Relaxed point defects in BeGeN2 (I-42d)

Each is one defect in a periodic cell, named by the atoms that it adds and removes. Nearby atoms may have rearranged, and its site needn't be the most stable one. Unless it was free, the lattice is the bulk crystal's, which may come from another functional.

Ge in place of one Be atom (Be23Ge25N48, charge +1, atomic moments summing to 0.6 μB), relaxed in r2SCAN:
96
Lattice="-6.2659 -6.2659 -4.2145 6.2659 -6.2659 -4.2145 4.1772 -4.1772 8.4291" pbc="T T T"
N 0.962 -11.503 -7.39
Be -0.024 -10.429 -6.302
N -1.037 -11.391 -5.259
N 1.034 -9.5 -5.275
Ge 4.178 -8.37 -4.263
Ge 0.003 -12.531 -4.207
Be -2.07 -10.448 -4.201
Be 2.082 -10.44 -4.215
Ge -4.086 -8.422 -4.187
Ge 0.001 -8.356 -4.21
N 3.041 -13.548 -3.186
N 1.134 -11.481 -3.164
N -1.131 -9.396 -3.154
N 3.045 -9.394 -3.175
N -3.019 -7.313 -3.151
N 1.138 -7.31 -3.165
N -1.131 -5.226 -3.169
N 3.043 -5.222 -3.17
N 5.234 -7.377 -2.995
Be 2.085 -12.512 -2.117
Ge 0.004 -10.44 -2.104
Ge 4.177 -10.437 -2.119
Be -2.067 -8.355 -2.089
Be 2.083 -8.354 -2.112
Ge -4.155 -6.298 -2.088
Ge 0.007 -6.263 -2.112
Be -2.092 -4.201 -2.12
Be 2.076 -4.174 -2.105
Be 6.276 -8.395 -2.035
Ge 4.112 -6.234 -2.029
N 1.018 -13.462 -1.068
N 3.139 -11.577 -1.066
N 1.047 -9.306 -1.055
N -3.145 -5.127 -1.071
N 1.051 -5.131 -1.053
N -1.046 -3.295 -1.052
N 3.17 -3.256 -1.067
N -3.129 -9.301 -1.048
N 5.216 -9.323 -1.041
N -1.034 -7.394 -1.05
N 3.101 -7.403 -1.026
N 7.312 -7.405 -1.046
Ge 2.036 -14.548 0.017
Be 4.176 -12.52 -0.004
Ge 6.255 -10.454 0.005
Ge -2.087 -10.443 -0.004
Ge 2.106 -10.436 -0.016
Be -4.174 -8.356 -0.001
Be 0.011 -8.351 -0.003
Be 4.174 -8.356 0.007
Ge 2.067 -6.262 0.024
Ge -2.077 -6.243 -0.019
Be 0.006 -4.194 0
N 0.978 -11.485 1.032
N 7.388 -9.395 1.044
N 5.126 -7.304 1.048
N 3.225 -13.572 1.053
N 5.122 -11.492 1.054
N -0.954 -9.401 1.063
N 3.229 -9.399 1.053
N 0.945 -7.312 1.069
N -0.948 -5.221 1.055
N 3.221 -5.218 1.059
N 0.962 -3.124 1.057
Ge 2.099 -12.517 2.109
Ge 6.247 -12.537 2.106
Be 8.314 -10.455 2.066
Be 0.076 -10.429 2.06
Be 4.178 -10.44 2.11
Ge 6.252 -8.353 2.099
Ge -2.063 -8.28 2.054
Ge 2.105 -8.347 2.102
Be 0.007 -6.255 2.11
Be 4.178 -6.26 2.111
Ge 2.094 -4.179 2.123
N -0.865 -11.475 3.086
N 9.329 -9.368 3.085
N 3.138 -11.396 3.165
N 7.289 -11.394 3.151
N 1.061 -9.485 3.155
N 5.221 -9.484 3.16
N -1.04 -7.208 3.166
N 3.136 -7.215 3.161
N 1.043 -5.311 3.164
N 5.221 -5.304 3.161
Be 2.106 -10.44 4.213
Be 6.254 -10.448 4.206
Ge 0.029 -8.337 4.187
Ge 4.18 -8.348 4.215
Be 2.09 -6.264 4.205
Be 6.249 -6.249 4.212
N 1.129 -7.313 5.271
N 5.303 -7.302 5.275
N 3.036 -5.214 5.253
Ge 4.129 -6.285 6.331
Ge 4.079 -4.314 8.32
